Relaxed surfaces of SnZn19C20N40 (P1)

Miller indices refer to the conventional cell with roughly a = 10.3 Å, b = 10.4 Å, c = 10.3 Å, alpha = 91.9°, beta = 92.7°, gamma = 73.7°. A slab's termination, or an adsorbate's site, needn't be the most stable one. Unless it was free, the lattice is the bulk crystal's, which may come from another functional.

A (1-10) slab (40 C, 80 N, 2 Sn and 38 Zn atoms), relaxed in r2SCAN with the first 80 atoms held:
160
Lattice="10.2977 0 0 0.7823 16.5371 0 0 0 25.4025" pbc="T T F"
N 3.458 8.432 10.25
N 4.786 1.853 10.3
N 1.329 15.083 10.311
N 9.008 5.146 10.427
N 7.302 11.885 10.374
C 5.454 2.781 10.734
C 3.862 9.488 10.719
C 1.979 16.039 10.71
C 7.981 12.827 10.758
Zn 0.784 2.228 10.912
Zn 5.144 5.508 10.914
Zn 3.205 12.231 10.912
Zn 7.552 15.518 10.917
Zn 9.087 8.939 11.021
N 1.822 0.493 11.07
N 6.097 3.741 11.133
C 9.198 6.175 11.093
Sn 1.811 7.13 11.095
N 8.628 13.807 11.099
N 7.102 8.937 11.215
N 4.27 10.547 11.17
N 5.606 15.406 11.249
N 9.152 2.122 11.312
N 3.212 5.346 11.338
N 1.266 12.108 11.274
Zn 3.765 0.59 11.411
Zn 8.041 3.799 11.475
Zn 6.215 10.698 11.506
Zn 10.566 13.867 11.465
C 6.57 7.902 11.587
C 0.625 11.128 11.631
C 4.956 14.43 11.6
C 8.497 1.149 11.661
C 2.549 4.373 11.686
N 9.472 7.146 11.757
N 6.044 6.876 11.997
N 10.26 10.181 12.034
N 4.274 13.496 11.996
N 7.801 0.225 12.057
N 1.82 3.472 12.066
N 2.033 7.519 13.337
N 3.853 0.979 13.389
N 8.085 4.19 13.483
N 6.325 10.953 13.5
N 10.657 14.181 13.484
C 3.12 7.94 13.734
C 4.937 1.359 13.813
C 1.455 14.584 13.844
C 9.169 4.605 13.861
C 7.426 11.326 13.886
Zn 5.703 6.895 13.985
Zn 9.954 10.229 14.049
Zn 3.995 13.489 13.998
Zn 7.464 0.271 14.063
Zn 1.4 3.548 14.061
N 4.221 8.326 14.093
N 6.042 1.715 14.198
N 10.287 4.986 14.191
N 8.55 11.675 14.217
N 2.578 14.952 14.181
N 3.378 11.638 14.346
N 5.12 5.032 14.371
N 7.694 14.939 14.393
Zn 2.381 0.296 14.492
N 0.883 1.667 14.498
Zn 0.487 6.895 14.474
N 9.411 8.387 14.514
Zn 4.799 10.195 14.502
Zn 6.549 3.6 14.567
Zn 9.165 13.533 14.648
C 4.003 4.668 14.722
C 2.265 11.285 14.714
C 6.584 14.545 14.724
C 10.065 1.286 14.841
C 8.277 8.01 14.776
N 2.913 4.275 15.112
N 7.169 7.606 15.108
N 1.18 10.896 15.122
N 5.504 14.111 15.106
N 8.973 0.88 15.215
N 4.221 9.44 7.227
N 2.437 15.962 7.335
N 5.964 2.776 7.365
N 8.426 12.703 7.37
N 10.288 6.034 7.463
C 7.076 3.101 7.639
C 5.327 9.74 7.554
C 9.551 13 7.615
C 3.55 16.303 7.579
C 1.108 6.379 7.662
N 3.956 0.123 7.798
N 10.749 13.321 7.835
N 8.262 3.444 7.887
N 2.306 6.736 7.858
N 6.501 10.069 7.864
N 3.018 3.417 8.137
Zn 3.518 5.286 8.134
N 9.039 0.114 8.182
Zn 4.479 1.953 8.237
Zn 9.47 2.009 8.188
N 7.336 6.749 8.214
Zn 2.831 8.592 8.22
Zn 1.648 11.896 8.211
N 5.504 13.366 8.196
Zn 5.957 15.252 8.179
Zn 7.704 8.65 8.253
N 1.295 9.981 8.315
Zn 6.966 11.917 8.317
Zn 0.968 15.164 8.257
Zn 8.809 5.266 8.414
C 1.915 3.028 8.503
C 6.237 6.314 8.53
C 4.393 12.968 8.525
C 8.705 16.27 8.519
C 10.479 9.584 8.65
N 0.859 2.595 8.932
N 5.187 5.827 8.921
N 3.327 12.529 8.922
N 7.634 15.852 8.924
N 9.404 9.163 9.04
N 2.735 0.225 16.533
N 6.944 3.579 16.546
N 0.954 6.855 16.46
N 5.177 10.179 16.495
N 9.53 13.491 16.608
C 3.41 1.186 16.881
C 7.642 4.501 16.93
C 1.615 7.785 16.885
C 5.872 11.092 16.909
C 10.213 14.406 17.049
Zn 5.431 13.826 17.14
N 4.047 2.179 17.218
Zn 2.922 3.912 17.163
Zn 10.246 5.392 17.211
N 8.307 5.481 17.243
Zn 7.177 7.226 17.168
N 2.254 8.769 17.246
Zn 1.157 10.527 17.166
Zn 8.938 0.571 17.265
Zn 5.981 2.097 17.299
Zn 4.191 8.712 17.266
Zn 8.475 12.022 17.293
N 6.533 12.064 17.261
N 10.845 15.38 17.428
N 1.008 3.854 17.584
N 5.27 7.18 17.602
N 9.555 10.488 17.624
N 3.515 13.843 17.575
N 7.029 0.56 17.691
C 2.889 12.773 17.798
C 0.389 2.796 17.862
C 4.632 6.123 17.852
C 8.912 9.43 17.855
C 7.144 16.047 17.892
N 4.026 5.137 18.127
N 8.3 8.443 18.115
N 2.291 11.778 18.057
N 6.505 15.071 18.123
N 10.11 1.797 18.163
Sn 2.609 15.679 18.32

A (1-10) slab (40 C, 80 N, 2 Sn and 38 Zn atoms), relaxed in r2SCAN with the first 80 atoms held:
160
Lattice="10.2977 0 0 0.7823 16.5371 0 0 0 25.4421" pbc="T T F"
N 2.033 7.519 10.227
N 3.853 0.979 10.28
N 8.085 4.19 10.373
N 6.325 10.953 10.39
N 10.657 14.181 10.374
C 3.12 7.94 10.624
C 4.937 1.359 10.703
C 1.455 14.584 10.734
C 9.169 4.605 10.752
C 7.426 11.326 10.776
Zn 5.703 6.895 10.875
Zn 9.954 10.229 10.939
Zn 3.995 13.489 10.888
Zn 7.464 0.271 10.953
Zn 1.4 3.548 10.951
N 4.221 8.326 10.983
N 6.042 1.715 11.089
N 10.287 4.986 11.082
N 8.55 11.675 11.108
N 2.578 14.952 11.071
N 3.378 11.638 11.237
N 5.12 5.032 11.262
N 7.694 14.939 11.284
Zn 2.381 0.296 11.383
N 0.883 1.667 11.388
Zn 0.487 6.895 11.365
N 9.411 8.387 11.404
Zn 4.799 10.195 11.392
Zn 6.549 3.6 11.458
Zn 9.165 13.533 11.538
C 4.003 4.668 11.612
C 2.265 11.285 11.604
C 6.584 14.545 11.614
C 10.065 1.286 11.731
C 8.277 8.01 11.666
N 2.913 4.275 12.002
N 7.169 7.606 11.998
N 1.18 10.896 12.012
N 5.504 14.111 11.996
N 8.973 0.88 12.105
N 2.998 0.193 13.337
N 0.87 6.844 13.398
N 5.108 10.151 13.387
N 6.842 3.646 13.461
N 9.33 13.444 13.514
C 3.402 1.249 13.806
C 7.521 4.588 13.845
C 1.519 7.799 13.797
C 5.776 11.079 13.821
Zn 2.745 3.992 13.999
Zn 7.092 7.278 14.004
Zn 1.106 10.526 13.999
Zn 5.466 13.806 14.001
Zn 8.627 0.7 14.108
N 8.168 5.567 14.186
N 2.145 8.79 14.157
N 6.42 12.039 14.22
C 9.521 14.472 14.18
Sn 2.134 15.428 14.182
N 6.642 0.698 14.302
N 3.81 2.308 14.257
N 5.146 7.166 14.336
N 0.806 3.869 14.361
N 9.475 10.419 14.399
N 3.535 13.644 14.425
Zn 4.088 8.888 14.498
Zn 5.755 2.458 14.593
Zn 10.107 5.627 14.552
Zn 8.364 12.097 14.562
C 0.165 2.889 14.718
C 4.496 6.191 14.687
C 8.819 9.447 14.748
C 6.892 16.2 14.674
C 2.872 12.671 14.773
N 9.794 15.443 14.844
N 9.8 1.942 15.121
N 3.814 5.257 15.083
N 8.124 8.522 15.144
N 6.366 15.174 15.084
N 2.143 11.769 15.153
N 5.172 1.627 7.223
N 2.651 8.894 7.254
N 1.504 14.978 7.337
C 5.865 2.57 7.438
N 9.214 5.154 7.399
N 7.428 11.736 7.375
N 6.587 3.582 7.602
C 9.629 6.25 7.553
C 3.524 9.65 7.574
C 8.072 12.708 7.618
C 2.168 15.941 7.558
N 2.067 0.441 7.748
N 10.187 7.378 7.681
N 8.741 13.75 7.83
Sn 2.037 6.963 7.888
N 4.343 10.539 7.884
Zn 9.182 8.919 8.101
Zn 3.949 0.569 8.218
Zn 1.02 1.953 8.196
N 9.386 1.982 8.235
Zn 5.618 5.077 8.22
N 7.259 8.823 8.174
N 1.378 12.074 8.199
Zn 3.286 12.113 8.205
N 5.785 15.33 8.187
Zn 7.703 15.298 8.192
Zn 8.372 3.71 8.308
Zn 6.239 10.586 8.337
Zn 10.621 13.84 8.307
N 3.822 4.625 8.391
C 6.727 7.773 8.501
C 0.687 11.127 8.543
C 5.091 14.386 8.521
C 8.669 1.054 8.58
C 2.858 3.998 8.681
N 6.162 6.77 8.905
N 4.354 13.503 8.926
N 7.919 0.188 8.992
N 1.771 3.481 9.004
N 10.242 10.253 8.954
N 2.263 15.888 16.345
N 10.151 5.985 16.533
N 4.134 9.259 16.486
N 8.394 12.484 16.546
N 5.818 2.723 16.579
C 3.328 16.319 16.776
C 0.92 6.423 16.934
C 5.186 9.698 16.918
C 9.453 12.959 16.921
Zn 10.719 15.37 16.924
C 6.887 3.151 16.978
N 3.644 0.174 17.14
Zn 5.956 15.272 17.131
Zn 4.118 2.061 17.216
Zn 9.437 2.064 17.217
Zn 3.469 5.33 17.152
Zn 7.742 8.647 17.21
Zn 1.699 11.966 17.226
N 10.552 13.416 17.211
N 8.004 3.541 17.298
Zn 8.476 5.419 17.297
N 2.032 6.818 17.26
Zn 2.45 8.716 17.253
N 6.285 10.099 17.285
Zn 6.691 11.999 17.284
N 2.925 3.501 17.571
N 7.235 6.814 17.637
N 1.222 10.113 17.634
N 5.483 13.43 17.584
N 8.889 0.257 17.671
C 1.734 3.18 17.821
C 6.048 6.451 17.849
C 4.3 13.075 17.839
C 10.337 9.749 17.87
C 8.472 16.471 17.864
N 0.618 2.878 18.096
N 4.936 6.106 18.089
N 9.229 9.405 18.13
N 3.196 12.737 18.115
N 7.344 16.158 18.091

A (111) slab (40 C, 80 N, 2 Sn and 38 Zn atoms), relaxed in r2SCAN with the first 74 atoms held:
160
Lattice="12.3943 0 0 -6.1176 13.5135 0 0 0 25.6863" pbc="T T F"
N -1.676 6.249 10.433
N 10.614 0.807 10.521
N 4.466 3.599 10.634
N 4.435 8.969 10.587
C -1.714 13.171 10.606
C 10.276 1.921 10.896
C 4.07 4.698 10.995
C -2.128 7.222 11.017
C 4.077 10.072 10.984
Zn 1.652 11.456 11.042
Zn 1.761 0.53 11.103
Zn 7.894 3.309 11.058
Zn 1.647 6.026 11.07
Zn 7.85 8.627 11.121
N 9.895 3.037 11.222
N 3.734 0.442 11.296
N 3.638 5.797 11.316
N 3.681 11.172 11.338
N 0.632 4.361 11.395
N 6.796 1.739 11.52
Zn -1.361 4.616 11.508
N 6.734 7.051 11.469
N 0.501 9.858 11.482
N -5.534 12.473 11.492
N -2.598 8.191 11.6
Sn -1.74 10.284 11.631
Zn 4.755 7.37 11.702
Zn 4.841 12.749 11.664
Zn 4.787 2.024 11.781
C 1.008 3.26 11.777
C 7.147 5.959 11.836
C 0.888 8.739 11.819
C 7.21 11.358 11.847
C 7.164 0.625 11.858
N 1.329 2.156 12.193
N 7.522 4.865 12.234
N 1.236 7.629 12.191
N 7.536 10.243 12.246
N 1.366 13.019 12.244
N -1.67 4.994 13.44
N 4.573 7.587 13.71
N 4.631 13.037 13.663
N 4.604 2.173 13.785
C -1.297 6.046 13.937
N -1.521 10.266 13.902
C 11.108 0.629 14.049
C 4.927 8.696 14.087
Zn 1.137 1.931 14.193
C 4.955 3.284 14.158
Zn 7.364 4.624 14.245
Zn 1.105 7.333 14.229
Zn 1.213 12.784 14.244
Zn 7.331 10.019 14.269
C -1.171 11.384 14.269
N 11.514 1.73 14.397
N -0.886 7.087 14.431
N 5.326 9.805 14.413
N 5.355 4.398 14.467
N -0.787 12.51 14.54
N 2.197 0.311 14.609
N 2.215 5.732 14.575
N 2.25 11.137 14.605
N 8.502 3.052 14.699
Zn 10.508 3.424 14.651
N 8.425 8.438 14.712
Zn 4.247 11.431 14.748
Zn 4.22 5.982 14.808
Zn 4.183 0.584 14.878
C 1.873 4.61 14.93
C 8.118 1.942 15.043
C 8.033 7.32 15.025
Zn -1.966 8.642 14.951
C 1.85 10.036 14.958
C -4.339 12.731 14.961
N -1.837 13.258 7.07
C 4.745 0.758 7.502
N 10.657 2.289 7.533
N -1.761 7.785 7.513
N 4.52 10.372 7.542
C -1.336 3.388 7.737
N 4.438 5.016 7.655
C -1.317 8.872 7.699
C 4.939 11.46 7.775
N 5.238 1.828 7.945
N -0.89 4.553 7.913
C 4.887 6.094 7.872
N -0.835 10.024 7.871
N 5.393 12.616 7.978
N 5.356 7.247 8.061
Zn 1.024 10.038 8.244
Zn -1.839 11.681 8.2
N 8.343 0.408 8.334
Zn 7.095 1.878 8.322
Zn 0.962 4.603 8.334
N 8.377 5.793 8.333
Zn 7.224 7.347 8.349
N 2.189 8.503 8.332
Zn -5.139 12.695 8.328
Zn 10.396 0.637 8.445
N 2.151 3.094 8.418
Zn -1.985 6.097 8.378
N -3.872 11.23 8.415
Zn 4.22 8.763 8.52
Zn 4.187 3.352 8.56
C 1.786 1.969 8.738
C 7.985 4.683 8.674
C 1.799 7.396 8.678
C 1.917 12.782 8.66
C -4.23 10.111 8.756
N 1.696 11.647 9.046
N 1.489 0.854 9.127
N 7.648 3.582 9.08
N 1.466 6.3 9.093
N 7.843 8.999 9.153
N -1.085 12.364 9.966
N 1.582 3.49 15.319
N 1.516 8.924 15.349
N 7.771 0.823 15.402
N 7.711 6.2 15.39
N -4.67 11.622 15.355
N -1.626 3.655 16.684
N 4.553 11.748 16.723
N 4.451 6.259 16.791
N 4.419 0.86 16.852
N -1.723 8.973 16.908
C -1.985 4.749 17.098
C 4.185 7.385 17.177
C 4.268 12.842 17.19
C 4.132 1.975 17.251
C -2.013 10.094 17.286
Zn 7.97 0.604 17.443
Zn 1.73 3.312 17.367
Zn 1.796 8.728 17.409
Zn -4.423 11.432 17.414
N -2.392 5.823 17.53
Zn 7.963 6.02 17.455
N 3.841 8.516 17.493
Zn 5.021 10.044 17.48
N 10.015 0.416 17.601
N 3.775 3.098 17.58
Zn 4.995 4.593 17.577
N -2.373 11.221 17.596
Zn -1.142 12.704 17.618
Zn -1.172 7.304 17.667
N 0.567 1.811 17.807
N 6.854 4.487 17.938
N 0.7 7.207 17.942
N 6.873 9.9 17.882
C 1.006 0.657 18.041
N 0.72 12.622 17.96
C 7.329 3.344 18.144
C 1.105 6.031 18.134
C 7.293 8.742 18.127
C 1.161 11.458 18.147
N -4.719 13.082 18.314
N 7.793 2.272 18.379
N 1.459 4.919 18.362
N 7.675 7.649 18.402
N 1.566 10.362 18.367
Sn 10.952 2.243 18.508
